Relaxed surfaces of Sr6PbFe4O10Br4Cl2 (Pmm2)

Miller indices refer to the conventional cell with roughly a = 5.6 Å, b = 5.6 Å, c = 16.6 Å. A slab's termination, or an adsorbate's site, needn't be the most stable one. Unless it was free, the lattice is the bulk crystal's, which may come from another functional.

A (001) slab (4 Br, 2 Cl, 4 Fe, 10 O, 1 Pb and 6 Sr atoms), relaxed in r2SCAN+U with the first 12 atoms held:
27
Lattice="5.6073 0 0 0 5.617 0 0 0 29.537" pbc="T T F"
Sr 2.804 0 12.72
O 0 0 12.781
Sr 0 2.808 12.777
O 2.804 2.808 12.783
Fe 0 0 14.649
Fe 2.804 2.808 14.668
O 1.397 1.402 14.907
O 4.21 1.402 14.907
O 1.397 4.215 14.907
O 4.21 4.215 14.907
Pb 2.804 0 16.421
Sr 0 2.808 16.584
Br 0 0 7.641
Br 2.804 2.808 7.641
Sr 2.804 0 9.062
Sr 0 2.808 9.074
O 1.404 1.402 10.648
O 4.204 1.402 10.648
O 1.404 4.215 10.648
O 4.204 4.215 10.648
Fe 0 0 10.904
Fe 2.804 2.808 10.907
Br 2.804 2.808 17.831
Br 0 0 17.902
Cl 0 2.808 20.393
Sr 0 0 21.058
Cl 2.804 0 21.655

A (001) slab (4 Br, 2 Cl, 4 Fe, 10 O, 1 Pb and 6 Sr atoms), relaxed in r2SCAN+U with the first 12 atoms held:
27
Lattice="5.6073 0 0 0 5.617 0 0 0 29.3214" pbc="T T F"
Sr 2.804 0 12.694
Sr 0 2.808 12.767
O 1.401 1.399 14.332
O 4.206 1.399 14.332
O 1.401 4.218 14.332
O 4.206 4.218 14.332
Fe 0 0 14.579
Fe 2.804 2.808 14.563
Sr 2.804 0 16.39
Sr 0 2.808 16.447
O 0 0 16.451
O 2.804 2.808 16.453
Cl 0 2.808 7.623
Sr 0 0 8.157
Cl 2.804 0 8.771
Br 0 0 11.319
Br 2.804 2.808 11.376
Fe 0 0 18.333
Fe 2.804 2.808 18.332
O 1.399 1.406 18.56
O 4.208 1.406 18.56
O 1.399 4.211 18.56
O 4.208 4.211 18.56
Pb 2.804 0 20.118
Sr 0 2.808 20.211
Br 0 0 21.577
Br 2.804 2.808 21.577
